Relaxed structures: MgCdZnWO6

In MgCdZnWO6, every W atom was replaced by Mo or Te. Each began in the structure of MgCdZnWO6, and the atoms and the lattice relaxed within its symmetry.

MgCdZnWO6 (R3), relaxed in r2SCAN:
{"group": "R3", "cell": {"a": 5.27, "c": 13.978}, "sites": [["Cd", "3a", 0, 0, 0.0169], ["Mg", "3a", 0, 0, 0.2921], ["O", "9b", 0.0192, 0.3056, 0.8848], ["O", "9b", 0.0718, 0.734, 0.3918], ["W", "3a", 0, 0, 0.7949], ["Zn", "3a", 0, 0, 0.528]]}

MgCdZnWO6 (R3), relaxed in PBEsol:
{"group": "R3", "cell": {"a": 5.265, "c": 13.978}, "sites": [["Cd", "3a", 0, 0, 0.016], ["Mg", "3a", 0, 0, 0.2925], ["O", "9b", 0.0182, 0.3053, 0.8847], ["O", "9b", 0.0696, 0.7317, 0.3914], ["W", "3a", 0, 0, 0.7947], ["Zn", "3a", 0, 0, 0.5303]]}

MgCdZnWO6 (R3), relaxed in r2SCAN+D3(BJ)-ATM:
{"group": "R3", "cell": {"a": 5.259, "c": 13.93}, "sites": [["Cd", "3a", 0, 0, 0.0174], ["Mg", "3a", 0, 0, 0.2922], ["O", "9b", 0.0197, 0.3062, 0.8848], ["O", "9b", 0.0718, 0.7347, 0.3917], ["W", "3a", 0, 0, 0.795], ["Zn", "3a", 0, 0, 0.5275]]}

MgCdZnMoO6 (R3), relaxed in PBEsol:
{"group": "R3", "cell": {"a": 5.264, "c": 13.951}, "sites": [["Cd", "3a", 0, 0, 0.0132], ["Mg", "3a", 0, 0, 0.2906], ["Mo", "3a", 0, 0, 0.7922], ["O", "9b", 0.0166, 0.3045, 0.8854], ["O", "9b", 0.0705, 0.7314, 0.3915], ["Zn", "3a", 0, 0, 0.5348]]}

MgCdZnMoO6 (R3), relaxed in r2SCAN+D3(BJ)-ATM:
{"group": "R3", "cell": {"a": 5.26, "c": 13.91}, "sites": [["Cd", "3a", 0, 0, 0.9854], ["Mg", "3a", 0, 0, 0.7096], ["Mo", "3a", 0, 0, 0.2074], ["O", "9b", 0.0045, 0.5987, 0.9415], ["O", "9b", 0.0458, 0.3611, 0.7811], ["Zn", "3a", 0, 0, 0.4682]]}

MgCdZnTeO6 (R3), relaxed in PBEsol:
{"group": "R3", "cell": {"a": 5.282, "c": 14.048}, "sites": [["Cd", "3a", 0, 0, 0.9766], ["Mg", "3a", 0, 0, 0.709], ["O", "9b", 0.0455, 0.361, 0.7814], ["O", "9b", 0.0668, 0.7304, 0.2723], ["Te", "3a", 0, 0, 0.1983], ["Zn", "3a", 0, 0, 0.4936]]}

MgCdZnTeO6 (R3), relaxed in r2SCAN+D3(BJ)-ATM:
{"group": "R3", "cell": {"a": 5.269, "c": 13.96}, "sites": [["Cd", "3a", 0, 0, 0.0244], ["Mg", "3a", 0, 0, 0.2916], ["O", "9b", 0.0013, 0.5994, 0.0607], ["O", "9b", 0.0211, 0.3065, 0.8848], ["Te", "3a", 0, 0, 0.8015], ["Zn", "3a", 0, 0, 0.5075]]}
